Relaxed structures from a DFT study of Mo on Pt's site at the intrinsic stacking fault on (111) in Pt (Fm-3m)

They can include metastable forms and reference structures, such as a clean host or a free molecule. Learned potentials proposed many of the starting structures, and made any amorphous part.

A guest at one site (MoPt131), relaxed in r2SCAN:
132
Lattice="8.3613 -4.8274 0 0 9.6548 0 0 0 25.1164" pbc="T T T"
Pt 5.576 -3.219 2.237
Pt 1.394 -0.802 2.25
Pt 4.176 -0.802 2.239
Pt 6.969 -0.806 2.237
Pt 0.002 1.608 2.25
Pt 2.785 1.608 2.25
Pt 5.573 1.609 2.237
Pt 1.394 4.018 2.239
Pt 4.179 4.022 2.237
Pt 6.972 4.025 2.239
Pt 0 6.438 2.237
Pt 2.787 6.438 2.237
Pt 6.97 -4.021 4.528
Pt 2.784 -1.608 4.528
Pt 5.57 -1.607 4.504
Pt 1.394 0.805 4.548
Pt 4.178 0.806 4.528
Pt 6.968 0.805 4.509
Pt 0 3.215 4.528
Pt 2.787 3.215 4.528
Pt 5.579 3.221 4.504
Pt 1.394 5.627 4.504
Pt 4.181 5.632 4.509
Pt 0.003 8.047 4.528
Pt 4.194 -2.416 6.784
Pt 6.98 -2.421 6.802
Pt 2.789 -0.001 6.827
Pt 5.583 -0.01 6.784
Pt 1.394 2.416 6.827
Pt 4.168 2.407 6.802
Pt 6.954 2.411 6.784
Pt 0.004 4.84 6.784
Pt 2.783 4.84 6.784
Pt 5.565 4.817 6.784
Pt 8.359 4.826 6.827
Pt 1.394 7.255 6.802
Pt 1.394 -0.774 9.131
Pt 4.209 -0.821 9.057
Pt 6.991 -0.811 9.056
Pt 0.027 1.594 9.131
Pt 2.761 1.594 9.131
Pt 5.557 1.592 9.056
Pt 8.355 1.632 9.056
Pt 4.157 4.017 9.056
Pt 6.94 4.007 9.057
Pt 1.394 4.055 9.057
Pt 5.591 6.419 9.056
Pt 2.794 6.46 9.056
Pt 5.584 -1.615 11.349
Pt 6.968 0.805 11.339
Pt 5.564 3.213 11.349
Pt 1.394 5.643 11.349
Pt 4.181 5.632 11.339
Pt 7.003 -4.031 11.36
Pt 2.777 -1.575 11.36
Mo 1.394 0.805 11.378
Pt 4.146 0.796 11.36
Pt 0.024 3.192 11.36
Pt 2.763 3.192 11.36
Pt 0.01 8.08 11.36
Pt 1.394 -0.793 13.629
Pt 0.01 1.603 13.629
Pt 2.777 1.603 13.629
Pt 4.195 -0.813 13.686
Pt 6.972 -0.802 13.675
Pt 5.574 1.604 13.675
Pt 8.357 1.611 13.675
Pt 1.394 4.039 13.686
Pt 4.176 4.025 13.675
Pt 6.953 4.015 13.686
Pt 2.791 6.439 13.675
Pt 5.574 6.432 13.675
Pt 6.972 -4.02 15.97
Pt 2.783 -1.607 15.97
Pt 5.572 -1.608 15.982
Pt 1.394 0.805 15.963
Pt 4.177 0.807 15.97
Pt 6.968 0.805 15.981
Pt 0 3.213 15.97
Pt 2.787 3.213 15.97
Pt 5.576 3.219 15.982
Pt 1.394 5.63 15.982
Pt 4.181 5.632 15.981
Pt 0.004 8.048 15.97
Pt 6.97 -2.415 18.242
Pt 2.788 -0.001 18.24
Pt 1.394 2.415 18.24
Pt 4.179 2.413 18.242
Pt 8.36 4.827 18.24
Pt 1.394 7.243 18.242
Pt 4.183 -2.415 18.252
Pt 5.576 -0.001 18.252
Pt 6.966 2.413 18.252
Pt 0 4.83 18.252
Pt 2.787 4.83 18.252
Pt 5.572 4.826 18.252
Pt 5.577 -3.22 20.523
Pt 1.394 -0.803 20.518
Pt 4.181 -0.805 20.522
Pt 6.97 -0.806 20.523
Pt 0.002 1.608 20.518
Pt 2.785 1.608 20.518
Pt 5.571 1.608 20.523
Pt 1.394 4.023 20.522
Pt 4.178 4.021 20.523
Pt 6.967 4.023 20.522
Pt 0 6.44 20.523
Pt 2.787 6.44 20.523
Pt 6.969 -4.023 22.8
Pt 2.787 -1.608 22.8
Pt 5.575 -1.609 22.799
Pt 1.394 0.805 22.805
Pt 4.179 0.804 22.8
Pt 6.968 0.805 22.8
Pt 0.001 3.217 22.8
Pt 2.786 3.217 22.8
Pt 5.574 3.218 22.799
Pt 1.394 5.632 22.799
Pt 4.181 5.632 22.8
Pt 0 8.047 22.8
Pt 4.181 -2.414 25.076
Pt 6.968 -2.414 25.078
Pt 0 0 25.083
Pt 2.787 0 25.083
Pt 5.574 0 25.076
Pt 1.394 2.414 25.083
Pt 4.18 2.413 25.078
Pt 6.968 2.414 25.076
Pt 0 4.828 25.076
Pt 2.787 4.828 25.076
Pt 5.574 4.827 25.076
Pt 1.394 7.242 25.078

A guest at one site (MoPt131), relaxed in r2SCAN:
132
Lattice="8.3613 -4.8274 0 0 9.6548 0 0 0 25.1164" pbc="T T T"
Pt 5.574 -3.218 2.233
Pt 1.397 -0.804 2.247
Pt 4.178 -0.804 2.247
Pt 6.963 -0.802 2.225
Pt 0.002 1.611 2.247
Pt 5.572 1.611 2.247
Pt 1.393 4.02 2.247
Pt 4.182 4.02 2.247
Pt 6.973 4.026 2.225
Pt 0 6.437 2.233
Pt 2.787 6.431 2.225
Pt 2.787 1.609 2.264
Pt 2.787 -1.602 4.524
Pt 5.585 -1.613 4.511
Pt 1.391 0.803 4.547
Pt 4.183 0.803 4.547
Pt 6.976 0.797 4.511
Pt 0.006 3.215 4.524
Pt 2.787 3.221 4.547
Pt 5.568 3.215 4.524
Pt 8.35 3.215 4.511
Pt 1.396 5.643 4.511
Pt 4.178 5.643 4.511
Pt 6.959 5.624 4.511
Pt 4.187 -2.387 6.793
Pt 6.988 -2.433 6.793
Pt 2.787 0.032 6.844
Pt 5.604 -0.017 6.784
Pt 1.421 2.398 6.844
Pt 4.153 2.398 6.844
Pt 6.947 2.395 6.793
Pt 0.027 4.819 6.793
Pt 5.547 4.819 6.793
Pt 8.332 4.81 6.784
Pt 2.787 4.862 6.784
Pt 1.387 7.268 6.793
Pt 5.574 -3.218 9.042
Pt 6.978 -0.81 9.049
Pt 6.958 4.017 9.049
Pt 0 6.437 9.042
Pt 2.787 6.448 9.049
Pt 1.411 -0.765 9.061
Pt 4.164 -0.765 9.061
Pt 0.043 1.604 9.061
Mo 2.787 1.609 9.095
Pt 5.531 1.604 9.061
Pt 1.419 3.988 9.061
Pt 4.155 3.988 9.061
Pt 6.974 -4.011 11.338
Pt 5.561 -1.609 11.338
Pt 1.403 0.81 11.325
Pt 4.171 0.81 11.325
Pt 6.961 0.816 11.338
Pt 2.787 3.207 11.325
Pt 1.387 5.621 11.338
Pt 4.188 5.621 11.338
Pt 0.013 8.045 11.338
Pt 8.338 -1.596 11.364
Pt 5.598 3.232 11.364
Pt 2.787 8.019 11.364
Pt 5.574 -3.218 13.673
Pt 8.36 -3.218 13.681
Pt 4.181 -0.806 13.681
Pt 6.965 -0.803 13.681
Pt 2.787 1.609 13.677
Pt 5.576 1.609 13.681
Pt 1.393 4.024 13.681
Pt 4.181 4.024 13.681
Pt 6.97 4.024 13.681
Pt 0 6.437 13.673
Pt 2.787 6.434 13.681
Pt 1.393 8.849 13.681
Pt 6.968 -4.023 15.98
Pt 2.787 -1.609 15.983
Pt 5.574 -1.609 15.98
Pt 1.394 0.805 15.979
Pt 4.18 0.805 15.979
Pt 6.967 0.804 15.98
Pt 0.001 3.218 15.983
Pt 2.787 3.218 15.979
Pt 5.574 3.218 15.983
Pt 1.394 5.632 15.98
Pt 4.18 5.632 15.98
Pt 0 8.046 15.98
Pt 4.181 -2.414 18.249
Pt 6.968 -2.414 18.249
Pt 2.787 0.001 18.249
Pt 1.394 2.413 18.249
Pt 4.18 2.413 18.249
Pt 6.968 2.414 18.249
Pt 0 4.828 18.249
Pt 5.574 4.828 18.249
Pt 1.393 7.241 18.249
Pt 0 0 18.25
Pt 5.575 0 18.25
Pt 2.787 4.828 18.25
Pt 5.574 -3.218 20.52
Pt 1.393 -0.804 20.523
Pt 4.181 -0.804 20.523
Pt 6.969 -0.805 20.522
Pt 0.001 1.609 20.523
Pt 2.787 1.609 20.527
Pt 5.573 1.609 20.523
Pt 1.394 4.022 20.523
Pt 4.18 4.022 20.523
Pt 6.967 4.022 20.522
Pt 0 6.437 20.52
Pt 2.787 6.438 20.522
Pt 6.967 -4.023 22.798
Pt 2.787 -1.608 22.8
Pt 5.575 -1.609 22.798
Pt 1.394 0.805 22.806
Pt 4.181 0.805 22.806
Pt 6.968 0.804 22.798
Pt 0.001 3.218 22.8
Pt 2.787 3.218 22.806
Pt 5.573 3.218 22.8
Pt 1.394 5.632 22.798
Pt 4.18 5.632 22.798
Pt -0.001 8.046 22.798
Pt 4.181 -2.412 25.075
Pt 6.969 -2.415 25.075
Pt 0.003 0.002 25.077
Pt 2.787 0.001 25.087
Pt 5.571 0.002 25.077
Pt 1.395 2.413 25.087
Pt 4.179 2.413 25.087
Pt 6.967 2.412 25.075
Pt 0.002 4.827 25.075
Pt 2.787 4.824 25.077
Pt 5.572 4.827 25.075
Pt 1.393 7.243 25.075

A guest at one site (MoPt131), relaxed in r2SCAN:
132
Lattice="8.3613 -4.8274 0 0 9.6548 0 0 0 25.1164" pbc="T T T"
Pt 5.577 -3.22 2.245
Pt 4.188 -0.81 2.235
Pt 6.969 -0.795 2.235
Pt 2.784 1.608 2.245
Pt 5.566 1.605 2.235
Pt 1.393 4.032 2.235
Pt 4.173 4.017 2.235
Pt 0 6.44 2.245
Pt 2.796 6.433 2.235
Pt 1.396 -0.806 2.262
Pt 0 1.612 2.262
Pt 6.965 4.021 2.262
Pt 2.814 -1.625 4.511
Pt 5.596 -1.615 4.523
Pt 4.165 0.788 4.523
Pt 6.962 0.826 4.523
Pt 0 3.25 4.511
Pt 2.765 3.213 4.523
Pt 5.547 3.202 4.511
Pt 4.197 5.616 4.523
Pt 1.4 5.654 4.523
Pt 6.992 -4.037 4.56
Pt 1.369 0.791 4.56
Pt 0 8.074 4.56
Pt 6.99 -2.45 6.789
Pt 4.182 -2.414 6.788
Mo 0 0 6.798
Pt 2.745 -0.001 6.789
Pt 5.574 0 6.789
Pt 1.372 2.377 6.789
Pt 4.18 2.413 6.788
Pt 6.988 2.451 6.789
Pt 0 4.828 6.788
Pt 2.787 4.827 6.789
Pt 5.617 4.827 6.789
Pt 1.373 7.278 6.789
Pt 1.371 -0.791 9.018
Pt 4.166 -0.79 9.048
Pt 6.962 -0.825 9.048
Pt 0 1.583 9.018
Pt 5.594 1.614 9.048
Pt 1.399 4.003 9.048
Pt 4.195 4.038 9.048
Pt 6.99 4.036 9.018
Pt 2.767 6.442 9.048
Pt 5.548 -3.203 9.06
Pt 2.813 1.624 9.06
Pt 0 6.406 9.06
Pt 6.966 -4.022 11.332
Pt 2.801 -1.617 11.348
Pt 1.395 0.805 11.332
Pt 0 3.235 11.348
Pt 5.56 3.21 11.348
Pt 0 8.044 11.332
Pt 5.58 -1.608 11.359
Pt 4.179 0.799 11.359
Pt 6.964 0.808 11.359
Pt 2.782 3.22 11.359
Pt 1.398 5.636 11.359
Pt 4.182 5.627 11.359
Pt 5.577 -3.22 13.681
Pt 1.393 -0.804 13.671
Pt 4.182 -0.805 13.69
Pt 6.968 -0.803 13.69
Pt 0 1.609 13.671
Pt 2.784 1.607 13.681
Pt 5.573 1.608 13.69
Pt 1.394 4.024 13.69
Pt 4.179 4.022 13.69
Pt 6.968 4.023 13.671
Pt 0 6.44 13.681
Pt 2.788 6.436 13.69
Pt 6.969 -4.023 15.978
Pt 2.783 -1.607 15.983
Pt 5.572 -1.61 15.986
Pt 1.393 0.804 15.978
Pt 4.181 0.807 15.986
Pt 6.97 0.803 15.986
Pt 0 3.214 15.983
Pt 2.789 3.217 15.986
Pt 5.578 3.221 15.983
Pt 1.392 5.63 15.986
Pt 4.18 5.634 15.986
Pt 0 8.047 15.978
Pt 4.18 -2.413 18.251
Pt 6.968 -2.415 18.25
Pt 0 0 18.251
Pt 2.786 0 18.25
Pt 5.574 0 18.251
Pt 1.393 2.412 18.25
Pt 4.181 2.414 18.251
Pt 6.969 2.415 18.25
Pt 0 4.827 18.251
Pt 2.787 4.827 18.251
Pt 5.576 4.828 18.25
Pt 1.393 7.242 18.25
Pt 5.575 -3.219 20.523
Pt 1.393 -0.804 20.527
Pt 4.18 -0.805 20.522
Pt 6.968 -0.805 20.522
Pt 0 1.609 20.527
Pt 2.787 1.609 20.523
Pt 5.574 1.609 20.522
Pt 1.393 4.023 20.522
Pt 4.181 4.023 20.522
Pt 6.968 4.023 20.527
Pt 0 6.437 20.523
Pt 2.787 6.437 20.522
Pt 6.969 -4.023 22.808
Pt 2.784 -1.607 22.801
Pt 5.575 -1.609 22.799
Pt 1.393 0.804 22.808
Pt 4.18 0.804 22.799
Pt 6.967 0.805 22.799
Pt 0 3.215 22.801
Pt 2.786 3.218 22.799
Pt 5.577 3.22 22.801
Pt 1.394 5.633 22.799
Pt 4.181 5.631 22.799
Pt 0 8.047 22.808
Pt 4.175 -2.411 25.066
Pt 6.966 -2.417 25.085
Pt 0 0 25.099
Pt 2.785 0.003 25.085
Pt 5.574 0 25.073
Pt 1.395 2.411 25.085
Pt 4.186 2.417 25.066
Pt 6.971 2.414 25.085
Pt 0 4.821 25.066
Pt 2.787 4.827 25.073
Pt 5.576 4.83 25.085
Pt 1.39 7.241 25.085

A guest at one site (MoPt131), relaxed in r2SCAN:
132
Lattice="8.3613 -4.8274 0 0 9.6548 0 0 0 25.1164" pbc="T T T"
Pt 2.787 0.028 0.007
Pt 1.418 2.4 0.007
Pt 4.157 2.4 0.007
Pt 5.574 -3.218 2.238
Pt 1.414 -0.769 2.238
Pt 4.16 -0.769 2.238
Pt 6.968 -0.805 2.238
Pt 0.042 1.609 2.238
Mo 2.787 1.609 2.239
Pt 5.533 1.609 2.238
Pt 1.414 3.987 2.238
Pt 4.16 3.987 2.238
Pt 6.968 4.023 2.238
Pt 0 6.437 2.238
Pt 2.787 6.437 2.238
Pt 6.984 -4.006 4.509
Pt 5.551 -1.603 4.509
Pt 8.333 -1.593 4.521
Pt 1.418 0.818 4.47
Pt 4.157 0.818 4.47
Pt 6.951 0.822 4.509
Pt 2.787 3.191 4.47
Pt 5.603 3.235 4.521
Pt 1.387 5.609 4.509
Pt 4.187 5.609 4.509
Pt 2.787 8.013 4.521
Pt 0.023 8.051 4.509
Pt 6.959 -2.406 6.793
Pt 0.006 0.004 6.781
Pt 2.787 -0.004 6.764
Pt 5.568 0.004 6.781
Pt 8.351 0.004 6.793
Pt 1.39 2.415 6.764
Pt 4.184 2.415 6.764
Pt 6.977 2.421 6.793
Pt 2.787 4.82 6.781
Pt 5.585 4.831 6.793
Pt 1.395 7.23 6.793
Pt 4.179 7.23 6.793
Pt 1.393 -0.802 9.049
Pt 4.181 -0.802 9.049
Pt 0.002 1.607 9.049
Pt 2.787 1.609 9.036
Pt 5.572 1.607 9.049
Pt 1.396 4.022 9.049
Pt 4.178 4.022 9.049
Pt 5.574 -3.218 9.06
Pt 6.972 -0.807 9.067
Pt 6.963 4.02 9.067
Pt 0 6.437 9.06
Pt 2.787 6.442 9.067
Pt 1.393 0.804 11.35
Pt 4.181 0.804 11.35
Pt 2.787 3.219 11.35
Pt 2.787 -1.603 11.356
Pt 5.578 -1.609 11.357
Pt 6.97 0.802 11.357
Pt 0.006 3.215 11.356
Pt 5.569 3.215 11.356
Pt 8.358 3.218 11.357
Pt 1.395 5.635 11.357
Pt 4.179 5.635 11.357
Pt 6.966 5.629 11.357
Pt 5.574 -3.218 13.686
Pt 1.395 -0.804 13.685
Pt 4.179 -0.804 13.685
Pt 6.965 -0.803 13.686
Pt 0.001 1.611 13.685
Pt 2.787 1.609 13.685
Pt 5.573 1.611 13.685
Pt 1.393 4.021 13.685
Pt 4.181 4.021 13.685
Pt 6.97 4.024 13.686
Pt 0 6.437 13.686
Pt 2.787 6.434 13.686
Pt 6.969 -4.022 15.983
Pt 2.787 -1.609 15.984
Pt 5.573 -1.609 15.983
Pt 1.395 0.805 15.988
Pt 4.18 0.805 15.988
Pt 6.967 0.805 15.983
Pt 0 3.218 15.984
Pt 2.787 3.217 15.988
Pt 5.574 3.218 15.984
Pt 1.393 5.631 15.983
Pt 4.181 5.631 15.983
Pt 0.001 8.046 15.983
Pt 4.181 -2.412 18.249
Pt 6.969 -2.415 18.249
Pt 6.967 2.413 18.249
Pt 0.001 4.827 18.249
Pt 5.573 4.827 18.249
Pt 1.393 7.242 18.249
Pt 0.003 0.002 18.251
Pt 2.787 0.001 18.259
Pt 5.571 0.002 18.251
Pt 1.395 2.413 18.259
Pt 4.18 2.413 18.259
Pt 2.787 4.824 18.251
Pt 5.574 -3.218 20.519
Pt 1.397 -0.804 20.531
Pt 4.177 -0.804 20.531
Pt 6.962 -0.801 20.512
Pt 0.002 1.612 20.531
Pt 2.787 1.609 20.545
Pt 5.572 1.612 20.531
Pt 1.392 4.02 20.531
Pt 4.182 4.02 20.531
Pt 6.973 4.026 20.512
Pt 0 6.437 20.519
Pt 2.787 6.43 20.512
Pt 2.787 -1.605 22.808
Pt 5.584 -1.613 22.797
Pt 1.39 0.803 22.826
Pt 4.184 0.803 22.826
Pt 6.976 0.798 22.797
Pt 0.004 3.216 22.808
Pt 2.787 3.222 22.826
Pt 5.57 3.216 22.808
Pt 8.352 3.215 22.797
Pt 1.395 5.642 22.797
Pt 4.179 5.642 22.797
Pt 6.96 5.626 22.797
Pt 4.187 -2.391 25.085
Pt 6.984 -2.431 25.085
Pt 5.603 -0.017 25.072
Pt 6.952 2.396 25.085
Pt 0.023 4.822 25.085
Pt 5.551 4.822 25.085
Pt 8.332 4.811 25.072
Pt 2.787 4.861 25.072
Pt 1.387 7.264 25.085

A guest at one site (MoPt131), relaxed in r2SCAN:
132
Lattice="8.3613 -4.8274 0 0 9.6548 0 0 0 25.1164" pbc="T T T"
Pt 5.546 -3.202 2.244
Pt 1.37 -0.791 2.194
Pt 4.165 -0.788 2.232
Pt 6.961 -0.826 2.232
Pt 0 1.582 2.194
Pt 2.815 1.625 2.244
Pt 5.596 1.615 2.232
Pt 1.4 4.001 2.232
Pt 4.196 4.039 2.232
Pt 6.992 4.037 2.194
Pt 0 6.404 2.244
Pt 2.765 6.442 2.232
Pt 6.965 -4.021 4.492
Pt 2.783 -1.607 4.509
Pt 5.565 -1.606 4.52
Pt 1.397 0.806 4.492
Pt 4.188 0.811 4.52
Pt 6.969 0.795 4.52
Pt 0 3.213 4.509
Pt 2.796 3.222 4.52
Pt 5.578 3.221 4.509
Pt 1.392 5.622 4.52
Pt 4.173 5.638 4.52
Pt 0 8.042 4.492
Pt 4.186 -2.417 6.8
Pt 6.971 -2.414 6.782
Pt 0 0 6.768
Pt 2.785 -0.002 6.782
Pt 5.574 0 6.793
Pt 1.391 2.413 6.782
Pt 4.175 2.411 6.8
Pt 6.967 2.417 6.782
Pt 0 4.833 6.8
Pt 2.787 4.827 6.793
Pt 5.576 4.825 6.782
Pt 1.395 7.244 6.782
Pt 1.392 -0.804 9.049
Pt 0 1.608 9.049
Pt 6.969 4.024 9.049
Pt 5.578 -3.221 9.056
Pt 4.18 -0.804 9.058
Pt 6.968 -0.806 9.058
Pt 2.783 1.607 9.056
Pt 5.575 1.61 9.058
Pt 1.393 4.022 9.058
Pt 4.182 4.023 9.058
Pt 0 6.441 9.056
Pt 2.786 6.437 9.058
Pt 6.968 -4.023 11.352
Pt 2.788 -1.61 11.356
Pt 5.575 -1.609 11.355
Pt 1.393 0.804 11.352
Pt 4.18 0.804 11.355
Pt 6.967 0.806 11.355
Pt 0 3.219 11.356
Pt 2.786 3.218 11.355
Pt 5.573 3.218 11.356
Pt 1.394 5.633 11.355
Pt 4.181 5.631 11.355
Pt 0 8.046 11.352
Pt 5.573 -3.218 13.683
Pt 1.393 -0.804 13.687
Pt 4.18 -0.804 13.685
Pt 6.967 -0.806 13.685
Pt 0 1.608 13.687
Pt 2.788 1.61 13.683
Pt 5.575 1.609 13.685
Pt 1.394 4.022 13.685
Pt 4.181 4.024 13.685
Pt 6.968 4.023 13.687
Pt 0 6.435 13.683
Pt 2.786 6.437 13.685
Pt 6.969 -4.024 15.991
Pt 2.783 -1.607 15.984
Pt 5.575 -1.61 15.982
Pt 1.392 0.804 15.991
Pt 4.18 0.804 15.982
Pt 6.968 0.806 15.982
Pt 0 3.214 15.984
Pt 2.786 3.218 15.982
Pt 5.578 3.221 15.984
Pt 1.393 5.633 15.982
Pt 4.182 5.631 15.982
Pt 0 8.047 15.991
Pt 4.175 -2.411 18.24
Pt 5.574 0 18.247
Pt 4.186 2.417 18.24
Pt 0 4.821 18.24
Pt 2.787 4.827 18.247
Pt 6.967 -2.417 18.258
Pt 0 0 18.272
Pt 2.785 0.002 18.258
Pt 1.395 2.411 18.258
Pt 6.971 2.414 18.258
Pt 5.576 4.83 18.258
Pt 1.391 7.242 18.258
Pt 5.578 -3.221 20.531
Pt 1.397 -0.806 20.548
Pt 4.188 -0.811 20.52
Pt 6.969 -0.795 20.52
Pt 0 1.613 20.548
Pt 2.783 1.607 20.531
Pt 5.565 1.606 20.52
Pt 1.392 4.033 20.52
Pt 4.173 4.017 20.52
Pt 6.965 4.021 20.548
Pt 0 6.441 20.531
Pt 2.796 6.433 20.52
Pt 6.992 -4.037 22.846
Pt 2.815 -1.625 22.796
Pt 5.596 -1.615 22.808
Pt 1.37 0.791 22.846
Pt 4.165 0.788 22.808
Pt 6.961 0.826 22.808
Pt 2.765 3.213 22.808
Pt 5.546 3.202 22.796
Pt 0 3.25 22.796
Pt 4.196 5.616 22.808
Pt 1.4 5.654 22.808
Pt 0 8.073 22.846
Pt 4.181 -2.414 25.078
Pt 6.989 -2.45 25.078
Mo 0 0 25.078
Pt 2.745 0 25.078
Pt 5.574 0 25.078
Pt 1.373 2.378 25.078
Pt 4.181 2.414 25.078
Pt 6.989 2.45 25.078
Pt 0 4.827 25.078
Pt 2.787 4.827 25.078
Pt 5.616 4.827 25.078
Pt 1.373 7.277 25.078
